Relaxed structures: I41/amd GdVO4(100) on Fm-3m Xe(111)

2 cells of GdVO4(100) on 6 of Xe(111), with [010] along [1-21]; the film is strained by +4.7% and +2.8% in the plane and −1.6% along its normal. The learned potential PET-MAD placed the film on the substrate, for up to three pairs of terminations. DFT then relaxed up to 6 Å on each side of the interface, with the rest of the substrate held and the rest of the film rigid, and the same atoms of each slab alone.

The interface (24 Gd, 96 O, 24 V and 36 Xe atoms), relaxed in r2SCAN+rVV10:
180
Lattice="0 7.4966 0 -12.9845 0 0 0 0 53.76" pbc="T T F"
Xe -10.829 1.24 6.516
Xe -6.501 1.24 6.516
Xe -2.173 1.24 6.516
Xe -8.665 4.989 6.516
Xe -4.337 4.989 6.516
Xe -0.009 4.989 6.516
Xe -8.668 2.498 10.129
Xe -4.34 2.498 10.129
Xe -0.012 2.498 10.129
Xe -10.832 6.246 10.129
Xe -6.504 6.246 10.129
Xe -2.176 6.246 10.129
Xe -8.656 0 13.74
Xe -4.328 0 13.74
Xe 0 0 13.74
Xe -10.82 3.748 13.74
Xe -6.492 3.748 13.74
Xe -2.164 3.748 13.74
Xe -10.82 1.249 17.273
Xe -6.492 1.249 17.273
Xe -2.164 1.249 17.273
Xe -8.656 4.998 17.273
Xe -4.328 4.998 17.273
Xe 0 4.998 17.273
Xe -12.978 2.509 20.947
Xe -8.616 2.478 20.88
Xe -4.285 2.519 20.919
Xe -2.142 6.237 20.887
Xe -10.792 6.251 20.906
Xe -6.488 6.257 20.913
Xe -10.749 3.789 24.433
Xe -4.256 7.433 24.437
Xe -12.979 0.034 24.476
Xe -6.493 3.697 24.488
Xe -8.623 0.004 24.985
Xe -2.127 3.711 25.005
O -11.398 1.854 27.24
O -4.906 1.888 27.238
O -12.01 5.621 27.24
O -5.518 5.621 27.243
O -7.183 0.54 28.385
O -0.696 0.533 28.381
V -12.559 1.866 28.435
V -6.066 1.879 28.434
O -7.188 3.212 28.383
O -0.69 3.204 28.39
O -9.73 4.28 28.374
O -3.242 4.29 28.409
V -10.851 5.613 28.438
V -4.359 5.627 28.439
O -9.735 6.952 28.403
O -3.238 6.96 28.372
Gd -9.367 1.865 28.526
Gd -2.875 1.88 28.525
Gd -7.55 5.626 28.528
Gd -1.058 5.615 28.527
O -11.421 1.868 29.777
O -4.929 1.876 29.777
O -11.991 5.608 29.779
O -5.499 5.635 29.779
O -8.776 1.874 30.693
O -2.284 1.873 30.692
O -8.141 5.618 30.694
O -1.648 5.625 30.694
O -6.548 0.54 32.001
O -0.056 0.539 32
Gd -10.871 1.872 31.984
V -7.622 1.874 31.991
Gd -4.379 1.875 31.984
V -1.13 1.873 31.99
O -6.548 3.207 31.999
O -0.056 3.206 32
O -10.369 4.287 32.002
O -3.877 4.29 31.998
Gd -12.539 5.621 31.985
V -9.296 5.62 31.991
Gd -6.047 5.623 31.985
V -2.803 5.623 31.991
O -10.37 6.954 32
O -3.876 6.957 32.001
O -8.764 1.873 33.282
O -2.272 1.873 33.282
O -8.153 5.622 33.283
O -1.661 5.622 33.283
O -11.391 1.872 34.212
O -4.899 1.872 34.212
O -12.018 5.624 34.213
O -5.526 5.624 34.213
O -7.139 0.539 35.511
O -0.647 0.539 35.511
V -12.546 1.872 35.505
Gd -9.296 1.873 35.508
V -6.054 1.872 35.505
Gd -2.804 1.873 35.508
O -7.141 3.205 35.504
O -0.649 3.205 35.504
O -9.78 4.287 35.503
O -3.288 4.287 35.503
V -10.862 5.623 35.506
Gd -7.62 5.62 35.507
V -4.37 5.623 35.506
Gd -1.128 5.62 35.507
O -9.774 6.955 35.51
O -3.282 6.955 35.51
O -11.399 1.874 36.803
O -4.907 1.874 36.803
O -12.01 5.621 36.803
O -5.518 5.621 36.803
O -8.772 1.876 37.734
O -2.28 1.876 37.734
O -8.145 5.62 37.733
O -1.653 5.62 37.733
O -6.534 0.539 39.023
O -0.042 0.539 39.023
Gd -10.867 1.872 39.028
V -7.616 1.875 39.027
Gd -4.374 1.872 39.028
V -1.124 1.875 39.027
O -6.528 3.207 39.031
O -0.036 3.207 39.031
O -10.386 4.287 39.032
O -3.893 4.287 39.032
Gd -12.542 5.621 39.029
V -9.3 5.62 39.026
Gd -6.05 5.621 39.029
V -2.808 5.62 39.026
O -10.387 6.953 39.024
O -3.895 6.953 39.024
O -8.764 1.873 40.324
O -2.272 1.873 40.324
O -8.153 5.622 40.324
O -1.661 5.622 40.324
O -11.391 1.872 41.254
O -4.899 1.872 41.254
O -12.018 5.624 41.255
O -5.526 5.624 41.255
O -7.128 0.538 42.525
O -0.635 0.538 42.525
V -12.547 1.872 42.534
Gd -9.29 1.873 42.54
V -6.055 1.872 42.534
Gd -2.798 1.873 42.54
O -7.133 3.203 42.523
O -0.641 3.203 42.523
O -9.784 4.289 42.52
O -3.292 4.289 42.52
V -10.86 5.622 42.534
Gd -7.625 5.62 42.539
V -4.368 5.622 42.534
Gd -1.133 5.62 42.539
O -9.785 6.954 42.527
O -3.292 6.954 42.527
O -11.38 1.873 43.823
O -4.888 1.873 43.823
O -12.026 5.618 43.823
O -5.533 5.618 43.823
O -8.752 1.871 44.714
O -2.26 1.871 44.714
O -8.16 5.618 44.714
O -1.668 5.618 44.714
Gd -10.766 1.868 45.943
Gd -4.274 1.868 45.943
Gd -12.642 5.618 45.944
Gd -6.15 5.618 45.944
O -12.972 0.534 46.115
O -6.48 0.534 46.115
V -7.596 1.872 46.064
V -1.104 1.872 46.064
O -12.975 3.211 46.121
O -6.483 3.211 46.121
O -10.428 4.279 46.118
O -3.936 4.279 46.118
V -9.317 5.619 46.063
V -2.825 5.619 46.063
O -10.433 6.955 46.114
O -3.941 6.955 46.114
O -8.776 1.871 47.239
O -2.284 1.871 47.239
O -8.137 5.621 47.238
O -1.645 5.621 47.238

The strained slab of I41/amd GdVO4(100) alone (24 Gd, 96 O and 24 V atoms), relaxed in r2SCAN+rVV10:
144
Lattice="0 7.4966 0 -12.9845 0 0 0 0 33.6" pbc="T T F"
O -11.391 1.874 6.771
O -4.899 1.874 6.771
O -12.015 5.622 6.771
O -5.523 5.623 6.771
O -7.186 0.539 7.909
O -0.694 0.539 7.909
O -7.186 3.21 7.909
O -0.694 3.209 7.909
O -9.728 4.287 7.909
O -3.235 4.287 7.909
O -9.727 6.958 7.909
O -3.235 6.958 7.909
V -12.557 1.874 7.958
V -6.065 1.874 7.958
V -10.848 5.622 7.958
V -4.356 5.623 7.958
Gd -9.37 1.874 8.062
Gd -2.878 1.874 8.062
Gd -7.543 5.623 8.062
Gd -1.051 5.623 8.062
O -11.424 1.874 9.307
O -4.932 1.875 9.307
O -11.982 5.623 9.308
O -5.49 5.623 9.308
O -8.778 1.876 10.227
O -2.286 1.876 10.227
O -8.136 5.624 10.227
O -1.644 5.624 10.227
O -6.547 0.542 11.529
O -0.055 0.542 11.529
Gd -10.87 1.876 11.512
V -7.621 1.876 11.522
Gd -4.378 1.876 11.512
V -1.129 1.876 11.522
O -6.547 3.209 11.529
O -0.055 3.209 11.529
O -10.367 4.291 11.53
O -3.875 4.291 11.529
Gd -12.536 5.624 11.512
V -9.293 5.624 11.522
Gd -6.044 5.624 11.512
V -2.801 5.624 11.522
O -10.367 6.958 11.528
O -3.875 6.958 11.528
O -8.763 1.876 12.813
O -2.271 1.876 12.813
O -8.152 5.625 12.814
O -1.66 5.625 12.814
O -11.39 1.875 13.744
O -4.898 1.875 13.744
O -12.017 5.627 13.745
O -5.525 5.627 13.745
O -7.138 0.542 15.042
O -0.646 0.542 15.042
V -12.546 1.875 15.037
Gd -9.295 1.876 15.039
V -6.053 1.875 15.037
Gd -2.803 1.876 15.039
O -7.14 3.208 15.035
O -0.648 3.208 15.035
O -9.779 4.29 15.034
O -3.287 4.29 15.034
V -10.861 5.626 15.038
Gd -7.619 5.624 15.038
V -4.369 5.626 15.038
Gd -1.127 5.624 15.038
O -9.774 6.958 15.042
O -3.281 6.958 15.042
O -11.398 1.877 16.335
O -4.906 1.877 16.335
O -12.009 5.624 16.334
O -5.517 5.624 16.334
O -8.771 1.879 17.266
O -2.279 1.879 17.266
O -8.144 5.623 17.265
O -1.651 5.623 17.265
O -6.533 0.542 18.555
O -0.041 0.542 18.555
Gd -10.866 1.875 18.559
V -7.615 1.878 18.559
Gd -4.373 1.875 18.559
V -1.123 1.878 18.559
O -6.527 3.21 18.563
O -0.035 3.21 18.563
O -10.384 4.29 18.563
O -3.892 4.29 18.563
Gd -12.541 5.624 18.56
V -9.299 5.623 18.558
Gd -6.049 5.624 18.56
V -2.807 5.623 18.558
O -10.386 6.956 18.556
O -3.894 6.956 18.556
O -8.763 1.876 19.855
O -2.271 1.876 19.855
O -8.152 5.625 19.856
O -1.66 5.625 19.856
O -11.39 1.875 20.785
O -4.898 1.875 20.785
O -12.017 5.627 20.786
O -5.525 5.627 20.786
O -7.127 0.541 22.057
O -0.634 0.541 22.057
V -12.546 1.875 22.066
Gd -9.289 1.876 22.072
V -6.054 1.875 22.066
Gd -2.797 1.876 22.072
O -7.132 3.206 22.055
O -0.64 3.206 22.055
O -9.783 4.292 22.052
O -3.291 4.292 22.052
V -10.859 5.625 22.065
Gd -7.624 5.623 22.071
V -4.367 5.625 22.065
Gd -1.132 5.623 22.071
O -9.784 6.957 22.059
O -3.291 6.957 22.059
O -11.379 1.876 23.354
O -4.887 1.876 23.354
O -12.025 5.62 23.355
O -5.532 5.62 23.355
O -8.751 1.874 24.245
O -2.259 1.874 24.245
O -8.159 5.621 24.246
O -1.667 5.621 24.246
Gd -10.765 1.871 25.474
Gd -4.272 1.871 25.474
Gd -12.641 5.621 25.476
Gd -6.149 5.621 25.476
O -12.971 0.537 25.647
O -6.479 0.537 25.647
V -7.595 1.875 25.596
V -1.103 1.875 25.596
O -10.427 4.282 25.649
O -3.935 4.282 25.649
V -9.316 5.622 25.595
V -2.824 5.622 25.595
O -10.432 6.958 25.645
O -3.94 6.958 25.645
O -12.974 3.214 25.652
O -6.482 3.214 25.652
O -8.775 1.874 26.77
O -2.283 1.874 26.77
O -8.136 5.624 26.769
O -1.644 5.624 26.769
